Relaxed point defects in BiNb3O16KNa11 (C2)

Each is one defect in a periodic cell, named by the atoms that it adds and removes. Nearby atoms may have rearranged, and its site needn't be the most stable one. Unless it was free, the lattice is the bulk crystal's, which may come from another functional.

One O vacancy (Bi3K3Na33Nb9O47), relaxed in r2SCAN:
95
Lattice="9.5828 0 5.5144 -7.4337 -6.5337 5.5313 14.8673 0 -11.0626" pbc="T T T"
Na 11.219 -1.693 -8.331
Na 13.879 -0.087 -8.316
O 12.403 -3.032 -6.757
O 17.235 -0.001 -6.761
O 9.189 -5.038 -6.667
O 9.571 -1.398 -6.673
O 14.805 -1.418 -6.643
O 12.133 -0.192 -6.629
Na 7.489 -1.608 -5.565
Bi 7.422 -4.812 -5.512
Na 10.262 -3.254 -5.534
Nb 13.066 -1.78 -5.499
Na 18.839 -1.674 -5.546
Nb 15.978 -0.278 -5.351
O 8.327 -6.504 -4.44
O 10.976 -5.116 -4.407
O 11.458 -1.514 -4.413
O 14.144 -0.254 -4.419
O 13.862 -3.056 -4.336
O 16.778 -1.579 -4.336
O 8.22 -3.432 -4.177
Na 6.31 -3.051 -3.038
Na 9.476 -1.677 -2.853
Na 9.391 -4.88 -2.797
Na 15.156 -4.878 -2.808
Na 3.789 -4.812 -2.82
Na 12.227 -3.277 -2.789
Na 17.912 -3.247 -2.782
K 6.596 -0.032 -2.784
Na 12.276 -0.007 -2.827
Na 14.976 -1.76 -2.671
O 4.79 -3.239 -1.395
O 16.196 -3.421 -1.296
O 10.587 -2.993 -1.231
O 2.172 -5.096 -1.148
O 13.457 -5.129 -1.146
O 13.013 -1.469 -1.104
O 1.642 -1.407 -1.08
O 7.879 -1.429 -1.124
O 10.462 -0.005 -1.083
Nb 2.847 -6.517 -0.121
Nb 14.096 -6.524 -0.059
Bi 5.768 -4.63 -0.128
Na 14.156 -3.268 -0.054
Nb 8.466 -0.009 -0.058
Na 0.047 -4.906 0.001
Na 11.261 -4.943 -0.031
Na 2.867 -3.237 -0.033
Nb 11.364 -1.77 -0.034
Nb -0.008 -1.749 0.009
Na 5.665 -1.558 -0.016
Na 8.551 -3.187 0.136
O 9.042 -5.201 1.029
O 4.04 -5.034 1.042
O 12.293 -0.002 1.045
O 3.467 -1.388 1.112
O 9.723 -1.434 1.076
O 14.864 -1.42 1.085
O 1.495 -6.514 1.212
O 12.726 -6.517 1.219
O 15.232 -5.046 1.163
O 0.75 -2.957 1.218
O 12.09 -2.983 1.2
O 6.506 -3.269 1.327
Na 2.112 -4.91 2.721
Na 7.473 -4.895 2.725
Na 4.782 -3.313 2.709
Na 7.653 -1.687 2.693
K 4.789 -0.061 2.75
K 10.468 -6.46 2.756
Na -0.852 -3.275 2.776
Na 10.536 -3.108 2.819
Na 1.87 -1.668 2.813
Na 13.22 -1.624 2.801
O 3.116 -3.439 4.215
O -3.159 -6.49 4.297
O 8.197 -6.53 4.262
O 8.851 -2.955 4.292
O 0.414 -5.152 4.368
O 5.698 -5.08 4.355
O 6.077 -1.408 4.414
Nb 6.837 -6.527 5.547
Na -1.747 -4.915 5.519
Bi 3.935 -4.828 5.517
Na 1.076 -3.347 5.503
Na 6.767 -3.269 5.513
Nb -4.533 -6.511 5.562
O 7.484 -5.135 6.626
O 7.912 -1.453 6.585
O -0.342 -6.51 6.742
O 2.167 -5.069 6.664
O 4.764 -3.447 6.813
Na 3.026 -6.503 8.284
Na 5.812 -4.853 8.308
O 1.217 -6.504 9.996
